Relaxed structures: P21/m MoTe2(001) on Fm-3m Li2Te(110)

4 cells of MoTe2(001) on 3 of Li2Te(110), with [100] along [001]; the film is strained by +2.4% and −1.7% in the plane and −0.1% along its normal. The learned potential PET-MAD placed the film on the substrate, for up to three pairs of terminations. DFT then relaxed up to 6 Å on each side of the interface, with the rest of the substrate held and the rest of the film rigid, and the same atoms of each slab alone.

The interface (48 Li, 16 Mo and 56 Te atoms), relaxed in r2SCAN+rVV10:
120
Lattice="0 6.484 0 -13.7547 0 0 0 0 43.2" pbc="T T F"
Te -11.454 3.242 6.746
Te -6.869 3.242 6.746
Te -2.284 3.242 6.746
Li -13.746 1.809 6.918
Li -9.161 1.809 6.918
Li -4.576 1.809 6.918
Li -13.748 4.674 6.92
Li -9.163 4.674 6.92
Li -4.578 4.674 6.92
Te -13.752 0 9.007
Te -9.167 0 9.007
Te -4.582 0 9.007
Li -11.461 1.647 9.024
Li -6.876 1.647 9.024
Li -2.291 1.647 9.024
Li -11.461 4.837 9.02
Li -6.877 4.837 9.02
Li -2.292 4.837 9.02
Li -9.17 1.621 11.314
Li -4.585 1.621 11.314
Li 0 1.621 11.314
Te -11.462 3.242 11.314
Te -6.877 3.242 11.314
Te -2.292 3.242 11.314
Li -9.17 4.863 11.314
Li -4.585 4.863 11.314
Li 0 4.863 11.314
Te -9.17 0 13.607
Te -4.585 0 13.607
Te 0 0 13.607
Li -11.462 1.621 13.607
Li -6.877 1.621 13.607
Li -2.292 1.621 13.607
Li -11.462 4.863 13.607
Li -6.877 4.863 13.607
Li -2.292 4.863 13.607
Li -9.17 1.621 15.899
Li -4.585 1.621 15.899
Li 0 1.621 15.899
Te -11.462 3.242 15.899
Te -6.877 3.242 15.899
Te -2.292 3.242 15.899
Li -9.17 4.863 15.899
Li -4.585 4.863 15.899
Li 0 4.863 15.899
Te -9.17 0 18.191
Te -4.585 0 18.191
Te 0 0 18.191
Li -11.462 1.621 18.191
Li -6.877 1.621 18.191
Li -2.292 1.621 18.191
Li -11.462 4.863 18.191
Li -6.877 4.863 18.191
Li -2.292 4.863 18.191
Li -13.753 1.628 20.457
Li -9.179 1.62 20.454
Li -4.577 1.617 20.455
Te -6.877 3.227 20.506
Te -2.289 3.247 20.528
Te -11.464 3.251 20.53
Li -9.177 4.846 20.456
Li -4.577 4.843 20.455
Li -13.753 4.863 20.472
Li -11.441 1.464 22.617
Li -6.872 1.466 22.641
Li -2.313 1.462 22.62
Li -6.881 4.939 22.683
Te -4.584 6.445 22.679
Te -13.752 6.482 22.683
Te -9.168 6.453 22.675
Li -11.478 4.958 22.815
Li -2.269 4.951 22.802
Te -6.781 2.532 25.531
Te -13.659 2.595 25.491
Te -10.221 2.569 25.5
Te -3.341 2.562 25.504
Te -11.924 5.781 26.095
Te -1.644 5.782 26.106
Te -8.489 5.783 26.198
Te -5.07 5.783 26.215
Mo -11.948 1.847 27.431
Mo -1.61 1.845 27.436
Mo -8.528 1.84 27.468
Mo -5.037 1.841 27.473
Mo -13.659 4.21 27.635
Mo -10.23 4.188 27.663
Mo -6.783 4.163 27.7
Mo -3.335 4.183 27.671
Te -13.656 0.238 28.979
Te -10.245 0.236 28.99
Te -6.785 0.239 28.987
Te -3.318 0.236 28.992
Te -11.955 3.475 29.594
Te -8.521 3.472 29.628
Te -5.047 3.472 29.634
Te -1.604 3.474 29.598
Te -11.941 6.21 32.533
Te -8.503 6.21 32.533
Te -5.064 6.21 32.533
Te -1.625 6.21 32.533
Te -13.66 2.942 33.144
Te -10.222 2.942 33.144
Te -6.783 2.942 33.144
Te -3.344 2.942 33.144
Mo -13.661 0.424 34.483
Mo -10.223 0.424 34.483
Mo -6.784 0.424 34.483
Mo -3.345 0.424 34.483
Mo -11.939 4.568 34.672
Mo -8.5 4.568 34.672
Mo -5.061 4.568 34.672
Mo -1.623 4.568 34.672
Te -11.94 2.045 36.04
Te -8.502 2.045 36.04
Te -5.063 2.045 36.04
Te -1.624 2.045 36.04
Te -13.658 5.27 36.622
Te -10.219 5.27 36.622
Te -6.78 5.27 36.622
Te -3.341 5.27 36.622

The strained slab of P21/m MoTe2(001) alone (16 Mo and 32 Te atoms), relaxed in r2SCAN+rVV10:
48
Lattice="0 6.484 0 -13.7547 0 0 0 0 24" pbc="T T F"
Te -13.655 2.401 6.287
Te -10.217 2.401 6.288
Te -6.778 2.401 6.287
Te -3.339 2.401 6.287
Te -11.936 5.684 6.859
Te -8.497 5.683 6.865
Te -5.059 5.684 6.859
Te -1.62 5.683 6.865
Mo -11.937 1.718 8.237
Mo -8.497 1.721 8.237
Mo -5.059 1.718 8.237
Mo -1.62 1.721 8.237
Mo -13.652 4.073 8.419
Mo -10.22 4.073 8.419
Mo -6.776 4.073 8.419
Mo -3.342 4.073 8.419
Te -13.656 0.112 9.771
Te -10.216 0.112 9.77
Te -6.779 0.112 9.771
Te -3.339 0.112 9.77
Te -11.936 3.378 10.37
Te -8.498 3.383 10.368
Te -5.059 3.378 10.37
Te -1.62 3.383 10.367
Te -11.937 6.038 13.409
Te -8.498 6.038 13.409
Te -5.06 6.038 13.409
Te -1.621 6.038 13.409
Te -13.656 2.77 14.02
Te -10.217 2.77 14.02
Te -6.779 2.77 14.02
Te -3.34 2.77 14.02
Mo -13.657 0.252 15.358
Mo -10.218 0.252 15.358
Mo -6.78 0.252 15.358
Mo -3.341 0.252 15.358
Mo -11.934 4.396 15.548
Mo -8.496 4.396 15.548
Mo -5.057 4.396 15.548
Mo -1.618 4.396 15.548
Te -11.936 1.873 16.916
Te -8.497 1.873 16.916
Te -5.059 1.873 16.916
Te -1.62 1.873 16.916
Te -13.653 5.098 17.497
Te -10.214 5.098 17.497
Te -6.776 5.098 17.497
Te -3.337 5.098 17.497

The interface (48 Li, 16 Mo and 56 Te atoms), relaxed in r2SCAN+rVV10:
120
Lattice="0 6.484 0 -13.7547 0 0 0 0 43.2" pbc="T T F"
Te -11.454 3.242 6.751
Te -6.869 3.242 6.751
Te -2.284 3.242 6.751
Li -13.746 1.809 6.923
Li -9.161 1.809 6.923
Li -4.576 1.809 6.923
Li -13.748 4.674 6.925
Li -9.163 4.674 6.925
Li -4.578 4.674 6.925
Te -13.752 0 9.012
Te -9.167 0 9.012
Te -4.582 0 9.012
Li -11.461 1.647 9.029
Li -6.876 1.647 9.029
Li -2.291 1.647 9.029
Li -11.461 4.837 9.024
Li -6.877 4.837 9.024
Li -2.292 4.837 9.024
Li -9.17 1.621 11.319
Li -4.585 1.621 11.319
Li 0 1.621 11.319
Te -11.462 3.242 11.319
Te -6.877 3.242 11.319
Te -2.292 3.242 11.319
Li -9.17 4.863 11.319
Li -4.585 4.863 11.319
Li 0 4.863 11.319
Te -9.17 0 13.611
Te -4.585 0 13.611
Te 0 0 13.611
Li -11.462 1.621 13.611
Li -6.877 1.621 13.611
Li -2.292 1.621 13.611
Li -11.462 4.863 13.611
Li -6.877 4.863 13.611
Li -2.292 4.863 13.611
Li -9.17 1.621 15.904
Li -4.585 1.621 15.904
Li 0 1.621 15.904
Te -11.462 3.242 15.904
Te -6.877 3.242 15.904
Te -2.292 3.242 15.904
Li -9.17 4.863 15.904
Li -4.585 4.863 15.904
Li 0 4.863 15.904
Te -9.17 0 18.196
Te -4.585 0 18.196
Te 0 0 18.196
Li -11.462 1.621 18.196
Li -6.877 1.621 18.196
Li -2.292 1.621 18.196
Li -11.462 4.863 18.196
Li -6.877 4.863 18.196
Li -2.292 4.863 18.196
Li -9.161 1.635 20.467
Li -4.588 1.62 20.481
Li -0.006 1.641 20.463
Te -6.876 3.229 20.537
Te -2.295 3.236 20.531
Te -11.462 3.254 20.509
Li -9.159 4.861 20.461
Li -4.589 4.853 20.464
Li -0.008 4.865 20.462
Li -11.468 5.013 22.648
Li -6.896 5.011 22.634
Li -2.268 5.011 22.643
Te -9.171 0.023 22.678
Te 0.001 0.036 22.682
Li -11.456 1.544 22.701
Te -4.586 6.479 22.683
Li -6.863 1.514 22.835
Li -2.316 1.524 22.797
Te -11.624 3.917 25.52
Te -8.188 3.89 25.496
Te -4.744 3.87 25.482
Te -1.303 3.9 25.507
Te -6.479 0.679 26.084
Te -3.005 0.677 26.105
Te -13.333 0.672 26.213
Te -9.919 0.673 26.186
Mo -6.453 4.612 27.424
Mo -3.044 4.613 27.433
Mo -13.351 4.618 27.473
Mo -9.888 4.617 27.463
Mo -4.747 2.251 27.626
Mo -11.622 2.289 27.697
Mo -8.178 2.264 27.652
Mo -1.313 2.272 27.67
Te -11.617 6.221 28.996
Te -8.161 6.222 28.982
Te -4.75 6.221 28.971
Te -1.329 6.221 28.989
Te -13.355 2.984 29.631
Te -9.883 2.984 29.622
Te -6.453 2.983 29.583
Te -3.046 2.983 29.592
Te -13.339 0.272 32.542
Te -9.9 0.272 32.542
Te -6.462 0.272 32.542
Te -3.023 0.272 32.542
Te -11.627 3.537 33.154
Te -8.188 3.537 33.154
Te -4.75 3.537 33.154
Te -1.311 3.537 33.154
Mo -11.622 6.061 34.492
Mo -8.184 6.061 34.492
Mo -4.745 6.061 34.492
Mo -1.306 6.061 34.492
Mo -13.339 1.919 34.683
Mo -9.9 1.919 34.683
Mo -6.461 1.919 34.683
Mo -3.023 1.919 34.683
Te -13.34 4.436 36.048
Te -9.902 4.436 36.048
Te -6.463 4.436 36.048
Te -3.024 4.436 36.048
Te -11.621 1.212 36.631
Te -8.182 1.212 36.631
Te -4.743 1.212 36.631
Te -1.305 1.212 36.631

The strained slab of P21/m MoTe2(001) alone (16 Mo and 32 Te atoms), relaxed in r2SCAN+rVV10:
48
Lattice="0 6.484 0 -13.7547 0 0 0 0 24" pbc="T T F"
Te -11.625 5.258 6.465
Te -8.186 5.259 6.465
Te -4.748 5.258 6.465
Te -1.309 5.259 6.465
Te -13.345 1.958 7.035
Te -9.906 1.958 7.035
Te -6.468 1.958 7.034
Te -3.029 1.958 7.034
Mo -13.343 5.927 8.417
Mo -9.905 5.927 8.417
Mo -6.467 5.927 8.417
Mo -3.029 5.927 8.417
Mo -11.625 3.572 8.585
Mo -8.186 3.572 8.585
Mo -4.747 3.572 8.585
Mo -1.309 3.572 8.585
Te -11.624 1.057 9.945
Te -8.185 1.057 9.945
Te -4.747 1.057 9.945
Te -1.308 1.057 9.945
Te -13.344 4.234 10.539
Te -9.905 4.234 10.539
Te -6.467 4.234 10.539
Te -3.028 4.234 10.539
Te -13.339 0.395 13.407
Te -9.9 0.395 13.407
Te -6.462 0.395 13.407
Te -3.023 0.395 13.407
Te -11.627 3.66 14.019
Te -8.188 3.66 14.019
Te -4.75 3.66 14.019
Te -1.311 3.66 14.019
Mo -11.622 6.184 15.357
Mo -8.183 6.184 15.357
Mo -4.745 6.184 15.357
Mo -1.306 6.184 15.357
Mo -13.339 2.041 15.548
Mo -9.9 2.041 15.548
Mo -6.461 2.041 15.548
Mo -3.023 2.041 15.548
Te -13.34 4.559 16.913
Te -9.902 4.559 16.913
Te -6.463 4.559 16.913
Te -3.024 4.559 16.913
Te -11.621 1.335 17.496
Te -8.182 1.335 17.496
Te -4.743 1.335 17.496
Te -1.305 1.335 17.496
